Relaxed structures: R-3m PtCoO2(01-12) on Fm-3m HfO2(110)

3 cells of PtCoO2(01-12) on 3 of HfO2(110), with [01-1-1] along [1-1-2]; the film is strained by +3.3% and +0.2% in the plane and −1.1% along its normal. The learned potential PET-MAD placed the film on the substrate, for up to three pairs of terminations. DFT then relaxed up to 6 Å on each side of the interface, with the rest of the substrate held and the rest of the film rigid, and the same atoms of each slab alone.

The interface (15 Co, 33 Hf, 96 O and 15 Pt atoms), relaxed in r2SCAN+rVV10:
159
Lattice="3.5624 5.0379 0 -7.1247 5.0379 0 0 0 43.2" pbc="T T F"
O -5.343 3.824 6.568
O -1.781 3.824 6.568
O 1.782 3.824 6.568
O -5.343 6.25 6.57
O -1.781 6.25 6.57
O 1.782 6.25 6.57
Hf -3.561 5.034 6.825
Hf 0.001 5.034 6.825
Hf -3.561 10.072 6.825
Hf -1.779 2.517 8.223
Hf -5.342 7.554 8.223
Hf -1.779 7.554 8.223
O 0.001 1.262 8.395
O -3.56 3.763 8.394
O 0.002 3.763 8.394
O -3.561 6.3 8.395
O 0.001 6.3 8.395
O -3.56 8.801 8.394
Hf -0.001 0 10.247
O -1.78 1.262 10.175
O -5.343 3.783 10.175
O -1.781 3.783 10.175
O 1.782 3.783 10.175
Hf -3.563 5.038 10.247
Hf -0.001 5.038 10.247
O -5.343 6.3 10.175
O -1.78 6.3 10.175
O 0 1.26 11.96
Hf -1.781 2.519 11.96
Hf 1.781 2.519 11.96
O -3.562 3.778 11.96
O 0 3.779 11.96
O -3.562 6.297 11.96
O 0 6.297 11.96
Hf -1.781 7.557 11.96
O -3.562 8.816 11.96
Hf 0 0 13.742
O -1.781 1.259 13.742
O -5.344 3.778 13.742
O -1.781 3.778 13.742
O 1.781 3.779 13.742
Hf -3.562 5.038 13.742
Hf 0 5.038 13.742
O -5.343 6.297 13.742
O -1.781 6.297 13.742
O 0 1.26 15.523
Hf -1.781 2.519 15.523
Hf 1.781 2.519 15.523
O -3.562 3.778 15.523
O 0 3.779 15.523
O -3.562 6.297 15.523
O 0 6.297 15.523
Hf -1.781 7.557 15.523
O -3.562 8.816 15.523
Hf 0 0 17.304
O -1.781 1.259 17.304
O -5.344 3.778 17.304
O -1.781 3.778 17.304
O 1.781 3.779 17.304
Hf -3.562 5.038 17.304
Hf 0 5.038 17.304
O -5.343 6.297 17.304
O -1.781 6.297 17.304
O 0 1.26 19.085
Hf -1.781 2.519 19.085
Hf 1.781 2.519 19.085
O -3.562 3.778 19.085
O 0 3.779 19.085
O -3.562 6.297 19.085
O 0 6.297 19.085
Hf -1.781 7.557 19.085
O -3.562 8.816 19.085
O -1.757 3.702 20.819
Hf -7.023 5.045 20.846
O -5.323 6.218 20.784
O 1.642 3.715 20.924
Hf -3.58 4.992 20.898
Hf -0.078 5.034 20.875
O -1.85 6.206 20.917
O 1.862 6.229 20.919
O -1.719 8.718 20.898
O -3.557 8.864 22.541
Hf -1.778 2.454 22.615
O 0.038 6.374 22.577
O 0.193 1.281 22.709
Hf 1.75 2.658 22.66
O -3.406 3.849 22.724
O -0.231 3.86 22.832
O -3.775 6.391 22.763
Hf -1.821 7.469 22.789
O -1.74 5.922 24.174
O 1.785 3.827 24.299
Hf -3.549 10 24.322
O -1.691 1.318 24.36
Hf 0.17 5.198 24.409
O -1.902 8.693 24.387
Hf -3.679 5.079 24.471
O -5.481 6.009 25.116
O -2.752 3.621 25.326
O -0.577 4.56 26.428
O -3.124 6.195 26.404
O 1.69 2.932 26.679
Co -2.501 4.423 26.955
Co -4.944 6.207 26.961
Pt -1.974 7.757 27.029
Co -0.081 2.844 27.076
Pt 2.8 4.465 27.123
Pt 0.494 6.147 27.093
O 0.364 1.049 27.532
O -1.953 2.698 27.538
O -4.388 4.334 27.466
O -2.247 4.872 28.813
O -4.612 6.523 28.813
O 0.126 3.193 28.883
Co 0.668 1.41 29.338
Co -1.718 3.106 29.338
Co -4.09 4.765 29.297
Pt -1.137 6.448 29.34
Pt 1.24 4.771 29.397
Pt -3.49 8.106 29.353
O -1.188 1.324 29.849
O -3.562 3.002 29.827
O -5.935 4.673 29.831
O -3.803 5.181 31.14
O 0.95 1.82 31.16
O -1.431 3.505 31.163
Co -0.9 1.731 31.65
Co -3.274 3.41 31.65
Pt 2.069 3.409 31.651
Co -5.649 5.09 31.65
Pt -0.305 5.088 31.651
Pt -2.68 6.767 31.651
O 3.197 5.004 32.146
O 0.822 6.683 32.146
O -1.553 8.363 32.146
O -0.607 2.142 33.458
O -2.982 3.821 33.458
O -5.357 5.501 33.458
Pt 0.519 3.735 33.923
Pt -1.856 5.415 33.923
Pt -4.231 7.094 33.923
Co -0.073 0.381 33.97
Co -2.448 2.061 33.97
Co -4.822 3.74 33.97
O 1.646 5.331 34.436
O -0.728 7.01 34.436
O -3.103 8.69 34.436
O 0.202 0.768 35.818
O -2.173 2.447 35.818
O -4.548 4.126 35.818
Pt 1.348 2.391 36.186
Pt -1.026 4.07 36.186
Co 1.87 5.646 36.237
Pt -3.401 5.75 36.186
Co -0.505 7.325 36.237
Co -2.88 9.005 36.237
O 2.438 3.932 36.71
O 0.063 5.612 36.71
O -2.311 7.291 36.71

The strained slab of R-3m PtCoO2(01-12) alone (15 Co, 30 O and 15 Pt atoms), relaxed in r2SCAN+rVV10:
60
Lattice="3.5624 5.0379 0 -7.1247 5.0379 0 0 0 24" pbc="T T F"
O 1.717 2.937 6.906
O -0.658 4.616 6.906
O -3.033 6.296 6.906
Co -0.084 2.91 7.397
Pt 2.808 4.479 7.449
Co -2.459 4.589 7.397
Pt 0.433 6.159 7.449
Co -4.833 6.268 7.397
Pt -1.942 7.838 7.449
O 0.398 1.072 7.835
O -1.977 2.752 7.835
O -4.352 4.431 7.835
O 0.138 3.224 9.206
O -2.236 4.903 9.206
O -4.611 6.583 9.206
Co 0.665 1.449 9.669
Co -1.71 3.129 9.669
Co -4.085 4.808 9.669
Pt 1.257 4.806 9.716
Pt -1.118 6.485 9.716
Pt -3.493 8.164 9.717
O -1.182 1.357 10.185
O -3.557 3.037 10.185
O -5.932 4.716 10.185
O 0.953 1.858 11.504
O -1.422 3.537 11.504
O -3.796 5.216 11.504
Co -0.892 1.767 12
Co -3.267 3.446 12
Pt 2.077 3.445 12.001
Co -5.642 5.125 12
Pt -0.298 5.124 12.001
Pt -2.673 6.803 12.001
O 3.204 5.04 12.496
O 0.829 6.719 12.496
O -1.546 8.399 12.496
O -0.6 2.178 13.808
O -2.975 3.857 13.808
O -5.35 5.537 13.808
Co -0.066 0.417 14.32
Co -2.44 2.096 14.32
Co -4.815 3.776 14.32
Pt 0.526 3.771 14.273
Pt -1.849 5.451 14.273
Pt -4.224 7.13 14.273
O 1.654 5.367 14.785
O -0.721 7.046 14.785
O -3.096 8.726 14.785
O 0.209 0.804 16.168
O -2.166 2.483 16.168
O -4.541 4.162 16.168
Pt 1.356 2.427 16.536
Pt -1.019 4.106 16.536
Pt -3.394 5.785 16.536
Co 1.877 5.682 16.587
Co -0.498 7.361 16.587
Co -2.873 9.041 16.587
O 2.445 3.968 17.06
O 0.071 5.648 17.06
O -2.304 7.327 17.06
